Relaxed structures: ScV on amorphous Al2O3

The learned potential PET-MAD made the oxide and the electrode by melting and quenching. DFT then relaxed the atoms toward forces of 0.1 eV/Å.

A periodic stack of oxide and electrode (Al58O87Sc32V31), relaxed in r2SCAN:
208
Lattice="10.5 0 0 0 10.5 0 0 0 25.9805" pbc="T T T"
Al 6.81 4.069 0.05
O 9.855 10.136 0.107
O 7.427 8.418 0.337
Al 9.809 3.353 0.621
O 1.651 5.916 0.787
O 6.802 5.731 0.9
Al 0.017 6.37 0.893
O 4.162 1.661 1.337
O 1.094 3.188 1.261
O 8.97 1.898 1.375
O 3.913 4.548 1.359
O 6.403 3.187 1.503
O 2.257 9.42 1.484
O 9.687 4.944 1.598
Al 4.799 10.374 1.58
O 6.568 0.186 1.68
Al 9.818 0.358 1.734
Al 7.295 1.762 1.933
O 5.371 8.514 2.026
Al 7.119 8.969 2.016
Al 4.732 3.131 2.119
Al 2.541 5.365 2.172
O 0.005 7.663 2.193
O 0.79 0.945 2.373
Al 1.637 8.227 2.602
Al 6.848 5.89 2.673
O 2.868 7.014 2.838
O 8.724 9.812 2.837
O 7.701 7.465 2.929
Al 2.319 0.217 3.006
Al 1.222 2.727 3.002
Al 4.522 7.513 3.193
O 4.097 10.413 3.213
Al 9.435 4.696 3.349
O 7.703 4.575 3.459
O 5.302 5.969 3.504
O 2.003 4.397 3.598
Al 9.328 7.782 3.568
O 7.437 1.807 3.692
O 10.17 3.178 3.777
O 5.203 3.316 3.814
O 2.382 1.751 3.941
O 1.503 9.385 3.957
O 9.718 6.136 4.27
Al 8.083 0.303 4.373
Al 6.993 3.369 4.604
O 4.493 8.343 4.725
Al 4.919 10.068 4.766
Al 4.659 4.616 4.915
O 9.73 0.664 4.971
O 6.678 10.016 5.012
O 9.894 8.381 5.194
Al 9.933 2.416 5.406
Al 0.422 9.855 5.354
O 3.438 5.82 5.495
Al 2.014 4.546 5.586
Al 2.658 1.758 5.698
O 8.344 3.046 5.785
O 6.191 4.546 5.828
O 3.916 0.44 5.881
O 3.501 3.413 5.893
O 1.072 2.868 6
Al 9.918 6.689 5.991
Al 4.157 7.317 6.086
O 1.512 0.236 6.439
O 0.862 5.713 6.427
O 8.483 6.381 6.979
O 5.655 7.095 6.954
Al 6.752 5.672 7.226
O 3.134 8.231 7.188
V 7.022 9.861 7.31
Al 3.082 10.142 7.404
Sc 7.87 2.677 7.784
Sc 4.331 3.116 7.931
Sc 0.949 1.854 8.115
Sc 1.98 6.538 8.201
V 6.002 0.391 8.406
V 10.063 4.926 8.421
Sc 4.889 8.117 8.732
Sc 8.512 7.509 8.913
V 4.77 5.304 9.393
Sc 8.836 0.379 9.507
Sc 3.393 1.086 9.947
V 1.992 3.979 9.928
V 9.892 3.134 10.002
V 6.211 2.087 10.051
Sc 7.555 4.706 10.177
V 0.044 5.784 10.217
Sc 1.108 8.96 10.409
V 4.57 3.984 10.885
Sc 6.581 9.673 11.013
V 5.744 6.709 11.064
V 0.616 1.506 11.181
Sc 2.918 6.391 11.263
V 3.862 9.058 11.393
Sc 8.208 2.156 12.236
Sc 8.296 7.224 12.159
V 1.959 3.409 12.274
V 10.019 4.221 12.347
V 1.964 0.5 12.493
Sc 4.875 1.901 12.492
V 0.44 6.475 12.703
Sc 9.831 9.794 12.702
V 4.992 8.02 12.912
V 2.224 8.402 13.075
Sc 6.66 4.776 13.161
V 0.057 1.769 13.851
Sc 3.824 5.094 13.922
V 3.898 10.172 13.887
Sc 6.967 10.498 14.127
V 9.163 5.554 14.43
V 2.618 2.089 14.463
V 0.896 4.083 14.551
V 9.887 7.745 14.676
V 1.568 6.568 14.953
Sc 6.832 7.655 15.045
V 3.695 7.724 15.257
Sc 1.4 9.787 15.329
Sc 5.323 2.273 15.393
V 9.323 0.097 15.58
Sc 8.565 2.961 15.728
V 6.182 4.89 15.974
V 0.686 1.908 16.091
V 4.621 9.421 16.142
Sc 2.922 4.336 16.761
V 7.826 5.628 16.756
Sc 0.03 5.432 16.868
Sc 3.173 1.04 17.26
Sc 9.174 8.091 17.43
Sc 6.949 0.077 17.467
Sc 5.322 7.063 17.746
Sc 2.273 8.05 17.7
Sc 0.119 0.192 18.201
Sc 6.195 3.281 18.231
Al 0.306 3.058 18.268
O 1.473 4.508 18.511
O 7.133 1.646 18.869
O 3.732 7.941 19.18
Al 4.559 9.616 19.212
Al 8.56 4.724 19.303
O 9.153 8.183 19.649
O 6.484 9.74 19.598
O 9.589 3.195 19.673
O 6.17 6.989 19.734
Al 2.131 5.326 19.902
Al 7.38 8.227 19.948
O 6.851 4.302 19.96
O 1.481 7.009 19.955
O 0.148 0.716 20.266
Al 6.717 0.858 20.347
O 3.835 5.234 20.434
Al 5.619 5.484 20.411
Al 10.304 7.207 20.595
O 9.531 5.59 20.665
Al 9.48 1.873 20.848
Al 3.005 8.102 20.836
O 4.293 9.412 21.097
O 8.221 0.666 21.331
O 5.398 1.292 21.359
Al 1.359 0.432 21.496
O 2.435 1.729 21.476
O 1.577 4.743 21.535
O 1.725 9.192 21.46
O 7.434 8.342 21.764
Al 10.359 4.556 21.868
Al 3.973 1.994 22.12
O 9.901 2.881 22.239
O 5.93 5.748 22.191
O 3.154 7.016 22.229
Al 3.173 5.161 22.302
O 10.442 7.428 22.446
O 4.329 3.685 22.512
Al 8.118 9.826 22.578
Al 4.982 10.048 22.64
Al 6.379 7.355 22.797
Al 1.014 8.769 23.029
O 0.506 0.017 23.122
O 7.277 3.141 23.127
Al 5.901 4.22 23.132
O 6.634 10.436 23.288
O 9.585 5.055 23.41
O 5.052 8.347 23.408
O 4.12 0.88 23.546
Al 9.057 3.273 23.836
Al 9.245 6.779 23.751
O 8.989 8.916 23.81
Al 7.05 1.523 23.929
Al 3.605 7.319 24.014
O 8.779 1.327 24.125
O 3.065 5.526 24.075
O 7.389 6.815 24.166
O 2.214 8.548 24.412
Al 10.418 0.806 24.638
O 5.612 4.549 24.845
O 0.133 2.711 24.994
O 3.322 3.037 25.214
Al 4.39 1.49 25.306
O 6.079 1.959 25.264
O 1.644 0.763 25.426
O 8.443 3.791 25.504
Al 3.929 4.879 25.476
O 4.612 6.837 25.5
O 9.808 7.154 25.461
Al 8.949 8.744 25.524
Al 6.375 7.021 25.715
Al 2.529 9.753 25.738
Al 1.766 2.51 25.752
O 4.221 10.207 25.862

A periodic stack of oxide and electrode (Al58O87Sc32V31), relaxed in r2SCAN:
208
Lattice="10.5 0 0 0 10.5 0 0 0 26.7373" pbc="T T T"
O 9.723 0.082 0.007
Al 3.105 6.231 0.205
O 6.466 3.586 0.334
O 9.312 5 0.515
O 6.514 6.05 0.521
Al 0.751 0.851 0.603
O 3.822 4.451 0.56
O 4.316 1.575 0.684
Al 6.074 1.917 0.673
O 2.04 10.132 0.916
Al 3.858 10.321 0.861
Al 3.159 2.891 0.965
Al 7.603 4.777 1.094
O 1.459 6.223 1.112
Al 6.032 7.71 1.183
Al 1.375 8.159 1.179
O 10.041 8.271 1.341
O 4.278 7.121 1.378
O 5.287 9.629 1.694
Al 0.006 5.515 1.762
O 0.13 1.555 2.126
O 6.485 1.558 2.351
O 8.319 9.892 2.395
O 2.747 2.786 2.687
O 7.773 4.214 2.736
O 7.013 7.697 2.653
Al 8.803 8.082 2.819
O 2.119 8.204 2.846
Al 6.577 10.267 2.808
O 9.4 6.337 2.884
O 0.585 4.347 2.969
Al 3.595 7.148 3.036
Al 9.492 0.512 3.076
Al 1.024 2.658 3.22
O 3.036 5.533 3.406
Al 6.98 2.836 3.563
Al 3.596 3.922 3.841
O 8.427 1.603 3.972
O 0.238 10.1 3.972
Al 8.649 5.179 4.095
O 5.204 3.237 4.216
O 4.745 7.598 4.26
Al 1.392 5.391 4.459
Al 6.667 7.74 4.509
Al 1.444 8.748 4.471
O 6.357 9.764 4.461
O 8.586 8.235 4.586
O 0.846 1.998 4.836
O 7.282 6.012 4.909
O 7.761 3.613 5.163
O 2.396 4.033 5.191
O 10.156 5.107 5.163
O 1.55 7.05 5.168
O 2.875 9.457 5.338
Al 0.309 0.406 5.669
Al 8.172 1.96 5.699
Al 4.349 8.361 5.858
Al 5.178 2.713 6.003
O 6.49 1.494 6.081
O 0.342 9.036 6.115
Al 1.87 2.634 6.244
O 3.61 1.95 6.298
Al 7.149 4.965 6.347
O 6.143 8.014 6.254
Al 9.12 8.393 6.262
Al 6.462 10.055 6.271
O 9.345 0.996 6.494
Al 3.178 0.175 6.774
O 5.548 4.282 6.77
O 1.494 0.884 6.943
Al 10.175 4.903 6.898
O 4.764 9.918 6.893
Al 1.656 7.66 7.001
O 3.54 7.253 7.055
O 0.827 3.607 7.395
O 8.546 4.522 7.397
O 0.565 6.266 7.654
Sc 4.741 5.789 8.033
V 7.26 8.045 7.955
Sc 8.683 0.016 8.303
Sc 1.264 10.213 8.805
Sc 3.588 8.467 8.976
V 10.406 2.514 9.079
Sc 1.546 4.998 9.073
Sc 9.837 7.485 9.078
Sc 5.707 0.032 9.384
Sc 7.952 4.777 9.357
V 6.534 7.306 9.917
Sc 2.396 2.398 10.55
V 7.927 9.286 10.661
Sc 8.097 1.748 10.81
V 10.325 3.453 10.778
V 0.117 0.622 10.957
Sc 3.475 6.312 11.023
Sc 5.236 3.743 11.108
V 5.5 8.723 11.63
Sc 1.113 8.226 11.668
Sc 3.13 10.325 11.805
Sc 8.683 7.081 12.038
V 5.965 6.268 12.093
Sc 8.084 4.407 12.459
Sc 1.125 4.912 12.618
Sc 5.942 0.882 12.667
V 0.571 1.729 12.843
Sc 9.348 9.81 13.245
V 4.103 5.349 13.491
V 4.071 7.906 13.51
Sc 3.243 2.552 13.643
V 6.798 8.558 13.748
V 5.986 3.793 14.02
Sc 8.485 2.163 14.079
V 1.569 10.206 14.225
V 1.839 7.298 14.271
V 6.311 6.257 14.528
V 4.514 10.138 14.525
V 0.571 3.185 14.926
Sc 9.698 5.931 14.866
V 5.32 1.828 15.493
V 7.145 10.377 15.499
V 1.802 4.511 15.596
V 10.449 8.438 15.615
V 3.807 6.29 15.77
V 2.827 9.016 15.832
V 7.911 7.869 15.905
V 4.636 3.893 16.044
V 5.544 8.32 15.998
Sc 10.079 0.572 16.081
Sc 7.595 4.333 16.32
Sc 2.527 1.676 16.48
V 7.489 1.551 16.584
V 1.476 6.917 16.972
V 1.209 9.288 17.561
Sc 4.962 10.404 17.603
Sc 10.374 3.345 17.796
V 3.601 7.836 17.765
Sc 6.075 6.384 17.994
Sc 9.431 6.723 18.122
Sc 8.017 9.756 18.201
Sc 3.24 4.792 18.269
Sc 6.034 2.774 18.504
Al 10.433 0.701 19.084
O 3.964 9.141 19.348
O 1.341 10.136 19.424
Al 1.626 6.731 19.481
O 0.255 2.402 19.665
Al 5.702 8.851 19.808
O 9.232 10.099 19.913
O 4.598 4.714 19.965
O 6.322 7.128 19.97
O 2.063 5.121 20.068
O 9.283 7.207 20.199
Al 2.556 9.409 20.385
O 6.393 2.729 20.552
Al 5.953 4.367 21.003
Al 7.711 6.798 20.984
O 2.105 7.759 20.967
Al 9.492 8.807 21.047
Al 3.277 4.578 21.203
Al 0.714 2.925 21.296
O 2.512 2.997 21.615
O 5.448 9.197 21.566
O 7.177 5.343 21.919
O 2.716 10.285 21.936
O 7.495 0.534 21.971
Al 6.333 1.877 22.073
O 0.094 4.34 22.059
O 8.05 8.223 22.061
O 0.014 1.505 22.253
O 4.865 3.835 22.392
O 0.035 9.298 22.4
Al 6.936 9.467 22.527
O 3.324 5.74 22.623
Al 2.446 7.253 22.629
O 4.814 1.188 22.761
Al 8.828 1.377 22.827
Al 4.352 9.866 22.777
Al 1.214 0.228 22.956
Al 3.525 2.401 22.964
O 7.635 2.779 23.043
Al 7.477 4.498 23.517
Al 0.136 5.24 23.481
O 0.868 6.891 23.458
O 3.471 8.412 23.567
O 2.103 1.564 23.849
Al 4.358 4.959 23.916
Al 0.068 8.465 24.007
O 5.962 9.583 23.967
O 8.853 0.369 24.213
O 8.982 5.07 24.262
O 3.464 3.49 24.447
O 1.354 9.641 24.489
O 6.074 4.758 24.573
O 0.781 4.271 24.918
Al 1.901 2.888 25.005
O 9.494 8.089 25.25
Al 2.855 8.932 25.159
O 4.119 5.979 25.441
Al 8.607 1.073 25.744
Al 9.661 4.229 25.698
Al 6.091 9.773 25.682
O 9.151 2.652 25.949
O 4.275 9.736 25.954
O 6.848 0.84 26.223
Al 5.418 4.95 26.311
O 2.318 7.836 26.382
O 1.749 2.286 26.699
O 7.125 8.682 26.684
Al 9.022 8.86 26.692

A periodic stack of oxide and electrode (Al58O87Sc32V31), relaxed in r2SCAN:
208
Lattice="10.5 0 0 0 10.5 0 0 0 26.4946" pbc="T T T"
O 7.18 3.987 0.214
O 10.496 7.194 0.25
Al 5.486 3.826 0.389
O 6.178 10.004 0.362
Al 6.121 8.26 0.454
O 0.807 1.554 0.847
O 7.886 7.943 0.776
Al 2.709 5.265 0.891
Al 6.062 1.069 1.037
O 4.294 8.201 0.958
Al 0.892 3.322 1.077
O 0.856 9.526 1.44
Al 8.169 3.498 1.547
O 7.724 1.677 1.592
O 2.499 3.666 1.821
O 9.941 3.794 1.997
O 1.897 6.437 2.008
Al 0.579 7.727 1.992
O 5.12 3.936 2.179
O 6.202 7.014 2.328
Al 0.975 0.544 2.371
O 4.889 1.342 2.377
Al 7.989 7.604 2.595
Al 4.565 7.703 2.64
O 7.805 4.809 2.714
O 9.61 6.823 2.662
Al 3.725 2.789 2.775
Al 6.093 5.226 2.912
Al 8.327 0.642 2.964
O 2.514 1.018 3.029
O 7.931 9.37 3.114
Al 4.022 0.207 3.412
O 10.082 0.826 3.404
Al 9.67 5.101 3.383
O 3.952 6.313 3.502
O 4.455 9.04 3.741
Al 2.141 6.487 3.82
O 1.229 8.102 3.77
O 7.507 1.372 4.237
O 0.783 5.364 4.353
O 3.431 3.116 4.574
O 5.985 5.275 4.633
O 7.874 7.269 4.584
Al 7.93 9.007 4.911
O 4.567 0.576 5.028
O 8.907 4.547 5
Al 10.262 0.842 5.278
Al 7.557 5.668 5.321
Al 0.584 8.758 5.295
O 9.511 9.604 5.331
Al 4.493 6.081 5.386
O 0.485 2.544 5.467
O 2.707 6.473 5.573
Al 4.436 2.142 5.716
Al 4.931 9.338 5.667
O 1.302 10.379 5.686
Al 7.192 1.2 5.897
Al 2.076 3.141 5.877
O 6.722 9.871 5.901
O 5.302 7.583 5.997
Al 1.093 5.892 6.129
O 6.02 2.52 6.311
Al 9.572 3.434 6.324
O 8.922 1.552 6.418
O 0.342 7.46 6.465
O 4.545 4.833 6.72
O 3.064 1.958 6.865
O 1.786 4.484 7.019
O 7.162 5.499 7.031
O 3.744 9.568 6.983
Al 2.3 0.142 7.19
Al 5.955 3.993 7.52
Sc 6.364 7.286 7.794
Sc 3.487 5.503 8.338
Sc 10.296 7.849 8.481
Sc 9.17 1.556 8.615
Sc 8.345 4.893 8.704
Sc 0.712 4.212 8.976
Sc 3.707 8.883 8.972
Sc 3.632 2.093 9.138
V 6.822 2.59 9.678
Sc 1.351 10.3 10.006
V 5.538 3.938 10.234
Sc 6.984 9.796 10.323
Sc 5.332 6.733 10.542
V 1.576 7.376 10.506
V 8.099 7.341 10.631
V 9.946 6.136 10.736
V 9.221 3.109 11.03
V 9.388 0.72 11.365
V 7.735 4.819 11.37
Sc 1.419 2.328 11.477
Sc 2.894 5.257 11.543
V 10.173 8.684 11.576
Sc 4.095 0.244 11.717
V 2.739 8.403 11.906
V 0.212 4.749 12.416
Sc 6.991 2.076 12.497
Sc 4.153 3.019 12.865
V 6.223 5.045 13.094
Sc 5.606 8.184 13.11
V 0.812 10.162 13.095
V 9.927 1.917 13.421
Sc 8.68 6.816 13.403
V 1.077 7.069 13.35
Sc 8.232 9.916 13.394
V 8.654 4.03 13.837
V 1.439 3.901 14.037
V 2.075 1.275 14.189
V 2.846 8.772 14.323
Sc 3.855 5.977 14.544
Sc 5.099 0.511 14.712
V 6.332 3.689 14.854
V 0.03 5.564 15.187
V 10.459 8.438 15.158
V 7.879 1.833 15.368
V 10.185 0.287 15.542
V 0.296 2.485 15.776
V 4.959 8.303 15.821
Sc 3.411 3.04 15.852
Sc 7.109 6.245 15.955
V 2.198 10.037 16.048
V 1.739 7.049 16.19
Sc 7.83 9.466 16.25
V 8.75 3.98 16.364
V 9.627 6.557 17.14
V 3.273 8.287 17.412
Sc 6.21 3.014 17.511
Sc 5.035 10.448 17.601
Sc 1.138 4.639 17.726
Sc 4.58 6.058 17.715
Sc 8.998 1.611 17.905
Sc 1.848 1.434 17.989
Sc 0.433 8.748 18.183
Sc 7.334 8.274 18.728
Al 8.687 4.338 18.925
O 3.987 7.415 19.359
O 6.098 2.317 19.507
O 5.827 9.667 19.548
O 9.159 2.719 19.71
O 2.021 4.969 19.659
Al 2.326 6.731 19.747
O 1.277 2.264 19.902
Al 6.58 0.725 20.143
Al 9.415 6.66 20.122
O 1.31 8.16 20.165
O 8.183 5.318 20.442
Al 4.512 8.781 20.353
O 8.499 8.21 20.47
O 3.253 10.017 20.478
O 3.723 2.659 20.582
O 0.088 10.454 20.559
Al 10.259 1.754 20.659
Al 2.198 3.555 20.663
Al 5.378 3.214 20.946
O 8.069 0.571 20.982
O 5.368 4.995 21.102
Al 1.605 9.684 21.182
Al 9.075 9.691 21.176
Al 3.62 1.05 21.295
O 5.401 0.832 21.584
O 2.821 6.502 21.611
Al 7.158 4.959 21.846
O 10.225 6.506 21.782
O 7.009 3.098 21.907
O 4.824 8.234 22.029
O 2.165 0.8 22.245
Al 4.603 6.3 22.164
O 10.167 2.178 22.415
Al 1.337 7.038 22.396
O 2.004 3.575 22.471
O 1.316 8.778 22.719
Al 8.516 2.704 22.806
O 4.811 2.967 22.943
O 6.466 6.276 22.86
O 9.371 9.68 22.912
Al 5.92 1.628 23.122
O 8.634 4.487 23.116
Al 1.359 1.957 23.35
Al 9.619 5.902 23.352
Al 3.413 3.795 23.561
Al 5.035 9.219 23.557
O 3.998 5.495 23.749
O 7.605 1.363 23.759
O 6.796 8.981 23.896
O 0.771 6.205 23.974
Al 0.331 9.586 24.023
O 4.863 0.445 24.062
Al 8.142 10.159 24.095
Al 7.013 7.204 24.201
O 8.72 6.953 24.548
O 0.696 0.787 24.57
O 2.784 2.477 24.618
O 4.069 8.26 24.649
Al 4.284 6.426 25.262
O 9.27 9.567 25.343
Al 3.905 1.278 25.355
O 1.355 8.99 25.382
O 5.996 6.979 25.623
Al 1.028 6.268 25.697
Al 3.04 8.697 26.047
O 2.67 6.788 26.058
Al 9.116 7.968 26.056
Al 1.184 0.122 26.242
O 3.028 0.056 26.262
O 5.131 2.144 26.348
O 1.239 4.649 26.407
O 4.253 4.996 26.435

A periodic stack of oxide and electrode (Al58O87Sc32V31), relaxed in r2SCAN:
208
Lattice="10.5 0 0 0 10.5 0 0 0 26.8892" pbc="T T T"
O 4.494 3.317 0.139
O 7.841 10.173 0.051
Al 9.299 5.925 0.418
O 5.569 8.045 0.361
O 4.901 0.421 0.532
Al 3.711 1.799 0.464
Al 2.073 6.319 0.519
O 8.714 4.205 0.653
Al 4.107 9.157 0.696
Al 9.688 10.123 0.705
O 7.054 2.293 0.77
Al 6.083 3.785 0.759
Al 6.636 0.584 0.938
O 9.871 1.384 0.88
O 1.085 10.037 0.868
O 8.107 6.99 0.957
O 0.394 5.873 1.176
O 2.919 7.728 1.25
Al 1.182 1.292 1.433
Al 8.918 2.695 1.63
Al 6.533 7.009 1.567
O 5.697 5.362 1.696
O 2.942 1.878 2.077
O 2.58 5.217 2.103
O 9.424 9.271 2.208
O 0.265 3.155 2.407
O 3.981 9.549 2.512
Al 0.904 4.817 2.577
O 6.781 10.277 2.602
Al 4.21 5.386 2.725
Al 3.016 8.131 2.938
O 8.067 2.482 3.093
O 0.761 0.682 3.242
O 6.867 7.67 3.26
Al 8.026 9.081 3.277
O 4.255 6.978 3.522
Al 0.174 9.527 3.487
Al 5.22 10.275 3.504
Al 3.658 2.525 3.572
O 5.128 1.512 3.891
O 4.442 4.14 3.938
O 1.538 8.366 3.872
Al 0.535 2.271 4.021
Al 6.926 2.062 4.272
O 0.634 5.071 4.31
O 2.172 2.916 4.457
Al 5.628 7.482 4.586
O 9.282 9.15 4.591
O 5.299 9.199 4.9
O 9.881 2.308 5.248
O 6.718 3.438 5.344
O 7.434 0.748 5.358
Al 2.237 4.464 5.458
Al 1.624 7.74 5.643
Al 5.275 4.422 5.695
O 5.739 6.174 5.747
O 2.571 6.264 5.781
Al 10.313 5.423 5.872
O 10.444 7.218 6.001
Al 9.002 1.17 6.163
Al 9.313 8.629 6.425
O 2.004 9.268 6.437
O 3.721 3.955 6.457
O 7.542 8.644 6.545
Sc 6.176 10.077 6.61
Al 7.713 3.723 6.829
O 1.023 4.439 6.803
O 8.868 5.034 6.755
O 9.957 10.32 6.85
O 1.561 1.759 7.138
O 8.299 2.187 7.452
O 6.216 4.433 7.528
Al 1.151 0.046 7.597
Sc 3.498 2.046 7.673
Al 6.037 6.3 7.672
V 3.399 9.133 7.837
Sc 2.978 5.648 7.933
Al 0.902 3.163 8.183
V 7.419 8.264 8.516
Sc 9.343 5.896 8.799
Sc 8.564 1.487 9.368
V 4.841 7.777 9.362
V 5.176 10.397 9.4
Sc 5.868 4.099 9.581
V 2.194 7.643 9.646
V 2.704 9.972 9.8
Sc 9.968 8.924 9.869
V 4.026 1.901 10.346
V 2.63 3.5 10.279
V 1.183 1.299 10.356
V 1.337 5.38 10.412
V 7.285 6.988 10.371
V 0.09 3.084 10.639
V 7.127 9.375 10.565
V 3.972 5.821 10.7
V 0.115 6.59 11.562
V 4.871 8.871 11.599
Sc 6.482 1.249 11.704
Sc 8.422 4.472 11.732
V 2.724 7.44 11.813
V 3.746 0.418 12.09
Sc 1.289 9.585 12.452
V 2.195 1.941 12.578
Sc 4.755 3.558 12.577
Sc 9.643 1.27 12.714
Sc 6.05 6.47 12.672
Sc 8.768 7.959 12.796
Sc 0.893 4.296 13.133
Sc 3.479 5.973 13.933
Sc 6.663 9.65 14.066
V 4.523 1.171 14.227
Sc 7.119 2.697 14.621
Sc 0.835 7.307 14.555
Sc 3.754 8.929 14.603
V 9.825 9.702 14.801
Sc 8.824 5.469 14.999
V 5.887 5.062 15.266
Sc 1.724 0.587 15.355
Sc 2.971 3.305 15.419
V 10.148 2.723 15.513
V 6.107 6.941 15.552
V 8.707 8.25 15.896
V 8.07 0.626 15.975
V 5.043 0.916 15.984
V 4.021 5.927 16.755
V 8.967 3.225 16.887
V 9.518 0.335 17.072
Sc 1.169 5.16 17.055
V 3.884 7.702 17.23
Sc 0.92 8.729 17.333
Sc 6.476 9.123 17.397
Sc 7.126 5.42 17.815
Sc 4.488 3.21 17.921
Sc 0.947 2.022 18.118
Sc 3.562 10.469 18.079
Sc 7.417 1.752 18.56
Al 8.974 7.836 18.624
Al 9.678 4.591 18.942
O 0.863 5.219 19.151
O 0.117 8.451 19.233
O 8.687 6.146 19.377
O 3.143 1.184 19.715
Sc 4.626 6.191 19.751
O 3.931 3.886 19.904
O 7.996 8.568 20.056
O 0.83 2.295 20.223
O 8.519 1.067 20.293
O 6.4 5.174 20.266
Al 5.691 3.445 20.414
Al 2.566 2.839 20.61
Al 1.658 5.712 20.614
O 9.121 4.049 20.683
Al 9.655 2.353 20.795
Al 0.774 8.62 20.817
Al 8.032 5.416 20.902
O 3.077 6.676 20.922
Al 8.569 9.982 20.97
O 2.371 9.319 21.189
Al 3.269 0.382 21.283
O 5.283 7.688 21.303
Al 6.965 7.949 21.407
O 0.642 6.947 21.467
O 1.922 4.256 21.633
O 10.152 9.665 21.804
Al 3.644 8.117 21.866
O 3.157 1.977 22.117
O 5.662 3.088 22.089
O 7.291 9.531 22.189
O 7.845 6.607 22.261
O 4.444 10.075 22.369
O 9.39 2.162 22.59
Al 0.548 6.464 23.139
Al 6.02 10.157 23.182
Al 4.676 2.281 23.272
Al 2.415 4.074 23.332
O 9.845 5.172 23.283
O 3.114 8.172 23.622
Al 10.283 9.601 23.613
O 6.385 1.282 23.733
Al 10.027 3.456 23.663
O 2.017 5.752 23.75
Al 8.137 1.565 23.787
O 10.047 7.792 23.78
Al 8.626 6.622 23.997
O 1.196 2.939 24.099
O 3.958 3.729 24.161
O 8.787 10.43 24.22
O 3.628 1.059 24.431
Al 3.689 9.736 24.4
O 1.167 10.312 24.542
O 5.442 9.274 24.604
O 8.699 2.941 24.801
Al 1.935 1.46 24.897
O 4.782 6.452 24.937
Al 2.941 6.779 24.889
O 7.535 7.815 24.901
O 8.927 5.689 25.54
Al 5.83 7.747 25.452
Al 8.344 9.264 25.545
Al 4.528 4.656 25.629
Al 8.073 4.169 25.863
O 1.575 7.389 25.938
O 6.368 4.493 25.995
O 3.166 9.401 26.079
O 3.028 5.423 26.227
Al 1.329 9.139 26.21
O 9.964 9.058 26.164
O 2.072 1.723 26.637
